Relaxed structures from a DFT study of these cases:
- Sn in place of one Si atom in the top plane of the Ru/Si-terminated CsCl-type RuSi(110) surface
- Sn in place of one Si atom 2.1 Å below the Ru/Si-terminated CsCl-type RuSi(110) surface
- Sn in place of one Si atom 4.2 Å below the Ru/Si-terminated CsCl-type RuSi(110) surface

They can include metastable forms, forms that only their symmetry keeps from distorting, and reference structures, such as a clean host or a free molecule. Many lattices were held, and may come from another functional. Learned potentials proposed many of the starting structures, and made any amorphous part.

A slab (36 Ru, 35 Si and 1 Sn atoms), relaxed in rev-vdW-DF2 with the first 24 atoms held:
72
Lattice="8.7915 0 0 -2.9305 8.2887 0 0 0 23.9" pbc="T T F"
Ru 4.396 0 5.5
Si 1.954 0.691 5.5
Ru -0.488 1.381 5.5
Si 5.861 2.072 5.5
Ru 3.419 2.763 5.5
Si 0.977 3.454 5.5
Ru -1.465 4.144 5.5
Si 4.884 4.835 5.5
Ru 2.442 5.526 5.5
Si 0 6.216 5.5
Ru -2.442 6.907 5.5
Si 3.907 7.598 5.5
Si 0 0 7.572
Ru 6.349 0.691 7.572
Si 3.907 1.381 7.572
Ru 1.465 2.072 7.572
Si -0.977 2.763 7.572
Ru 5.373 3.454 7.572
Si 2.93 4.144 7.572
Ru 0.488 4.835 7.572
Si -1.954 5.526 7.572
Ru 4.396 6.216 7.572
Si 1.954 6.907 7.572
Ru -0.489 7.598 7.572
Ru 4.396 0 9.625
Si 1.955 0.692 9.647
Ru -0.482 1.384 9.627
Si 5.864 2.073 9.648
Ru 3.419 2.763 9.624
Si 0.976 3.453 9.648
Ru -1.465 4.145 9.622
Si 4.885 4.836 9.648
Ru 2.442 5.526 9.624
Si -0.003 6.216 9.648
Ru 6.343 6.907 9.627
Si 3.906 7.598 9.647
Si 0 0 11.72
Ru 6.356 0.689 11.686
Si 3.909 1.383 11.722
Ru 1.477 2.073 11.699
Si -0.971 2.75 11.737
Ru 5.377 3.457 11.684
Si 2.931 4.144 11.722
Ru 0.484 4.833 11.684
Si 6.832 5.54 11.737
Ru 4.383 6.217 11.699
Si 1.953 6.905 11.722
Ru -0.495 7.602 11.687
Ru 4.397 -0.001 13.698
Ru -0.487 1.4 13.717
Ru 3.445 2.771 13.723
Ru -1.465 4.144 13.717
Ru 2.418 5.516 13.723
Ru 6.349 6.888 13.717
Si 5.865 2.072 13.832
Si 0.981 3.457 13.833
Si 4.881 4.831 13.833
Si -0.004 6.216 13.832
Si 1.934 0.681 13.863
Si 3.927 7.607 13.863
Ru 6.291 0.675 15.771
Ru 1.538 2.108 15.77
Ru 5.414 3.47 15.772
Ru 0.448 4.819 15.772
Ru 4.323 6.18 15.77
Ru -0.429 7.614 15.771
Si 3.94 1.398 15.912
Si -0.964 2.726 15.88
Si 2.931 4.144 15.943
Si -1.966 5.563 15.88
Si 1.922 6.891 15.912
Sn 0.001 0 16.699

A slab (36 Ru, 35 Si and 1 Sn atoms), relaxed in rev-vdW-DF2 with the first 24 atoms held:
72
Lattice="8.7915 0 0 -2.9305 8.2887 0 0 0 23.9" pbc="T T F"
Ru 4.396 0 5.5
Si 1.954 0.691 5.5
Ru -0.488 1.381 5.5
Si 5.861 2.072 5.5
Ru 3.419 2.763 5.5
Si 0.977 3.454 5.5
Ru -1.465 4.144 5.5
Si 4.884 4.835 5.5
Ru 2.442 5.526 5.5
Si 0 6.216 5.5
Ru -2.442 6.907 5.5
Si 3.907 7.598 5.5
Si 0 0 7.572
Ru 6.349 0.691 7.572
Si 3.907 1.381 7.572
Ru 1.465 2.072 7.572
Si -0.977 2.763 7.572
Ru 5.373 3.454 7.572
Si 2.93 4.144 7.572
Ru 0.488 4.835 7.572
Si -1.954 5.526 7.572
Ru 4.396 6.216 7.572
Si 1.954 6.907 7.572
Ru -0.489 7.598 7.572
Ru 4.395 -0.001 9.623
Si 1.954 0.691 9.647
Ru -0.488 1.383 9.623
Ru 3.424 2.766 9.629
Si 0.974 3.462 9.643
Ru -1.464 4.145 9.628
Ru 2.44 5.526 9.628
Si 0.003 6.207 9.643
Ru 6.343 6.905 9.629
Si 5.863 2.07 9.651
Si 4.884 4.835 9.653
Si 3.905 7.6 9.651
Ru 6.35 0.691 11.68
Si 3.931 1.388 11.729
Ru 1.454 2.105 11.664
Si 7.808 2.769 11.74
Ru 5.382 3.458 11.7
Si 2.928 4.154 11.74
Ru 0.488 4.835 11.71
Si 6.84 5.515 11.74
Ru 4.385 6.212 11.699
Si 1.96 6.9 11.74
Ru -0.478 7.564 11.663
Si 5.837 8.281 11.73
Ru 8.217 1.4 13.759
Ru 3.466 2.829 13.758
Ru -1.46 4.145 13.764
Ru 2.437 5.521 13.763
Ru 6.303 6.837 13.759
Ru 1.551 8.266 13.759
Sn 1.954 0.689 13.865
Si 5.851 2.082 13.888
Si 0.966 3.477 13.9
Si 4.884 4.834 13.877
Si 0.01 6.191 13.9
Si 3.917 7.586 13.889
Ru 6.348 0.691 15.842
Ru 5.376 3.455 15.828
Ru 0.489 4.835 15.835
Ru 4.391 6.214 15.828
Ru 1.442 2.139 15.916
Ru -0.467 7.529 15.916
Si 7.798 2.775 16.015
Si 2.934 4.164 16.016
Si 6.834 5.505 16.015
Si 1.969 6.895 16.014
Si 3.917 1.384 16.057
Si 5.849 8.286 16.057

A slab (36 Ru, 35 Si and 1 Sn atoms), relaxed in rev-vdW-DF2 with the first 24 atoms held:
72
Lattice="8.7915 0 0 -2.9305 8.2887 0 0 0 23.9" pbc="T T F"
Ru 4.396 0 5.5
Si 1.954 0.691 5.5
Ru -0.488 1.381 5.5
Si 5.861 2.072 5.5
Ru 3.419 2.763 5.5
Si 0.977 3.454 5.5
Ru -1.465 4.144 5.5
Si 4.884 4.835 5.5
Ru 2.442 5.526 5.5
Si 0 6.216 5.5
Ru -2.442 6.907 5.5
Si 3.907 7.598 5.5
Si 0 0 7.572
Ru 6.349 0.691 7.572
Si 3.907 1.381 7.572
Ru 1.465 2.072 7.572
Si -0.977 2.763 7.572
Ru 5.373 3.454 7.572
Si 2.93 4.144 7.572
Ru 0.488 4.835 7.572
Si -1.954 5.526 7.572
Ru 4.396 6.216 7.572
Si 1.954 6.907 7.572
Ru -0.489 7.598 7.572
Ru 4.396 0 9.645
Ru 8.3 1.379 9.635
Ru 3.432 2.725 9.593
Si 0.953 3.446 9.64
Ru -1.466 4.144 9.631
Si 4.908 4.843 9.641
Ru 2.429 5.564 9.592
Ru -2.438 6.91 9.635
Si 1.953 0.682 9.662
Si 5.869 2.067 9.663
Si -0.008 6.222 9.662
Si 3.908 7.607 9.661
Ru 6.352 0.691 11.726
Ru 1.421 2.009 11.733
Ru 5.449 3.432 11.736
Ru 0.412 4.857 11.735
Ru 4.439 6.28 11.733
Ru -0.491 7.598 11.727
Si 0 0 11.766
Si 3.92 1.349 11.774
Si -0.969 2.754 11.77
Sn 2.93 4.145 11.763
Si 6.829 5.535 11.77
Si 1.941 6.94 11.774
Ru 4.396 0.001 13.779
Ru 8.291 1.377 13.792
Ru -1.465 4.145 13.805
Ru -2.431 6.913 13.792
Si 1.949 0.683 13.903
Si 5.868 2.07 13.905
Ru 3.434 2.71 13.874
Si 0.957 3.447 13.937
Si 4.904 4.841 13.937
Ru 2.426 5.58 13.874
Si -0.007 6.218 13.905
Si 3.912 7.606 13.903
Ru 6.338 0.685 15.841
Ru -0.477 7.602 15.84
Ru 1.44 2.059 15.853
Ru 5.385 3.455 15.86
Ru 0.477 4.834 15.86
Ru 4.42 6.229 15.853
Si 0 0 16.016
Si 3.905 1.382 16.029
Si 7.808 2.758 16.017
Si 2.931 4.144 16.024
Si -1.947 5.53 16.017
Si 1.955 6.906 16.029
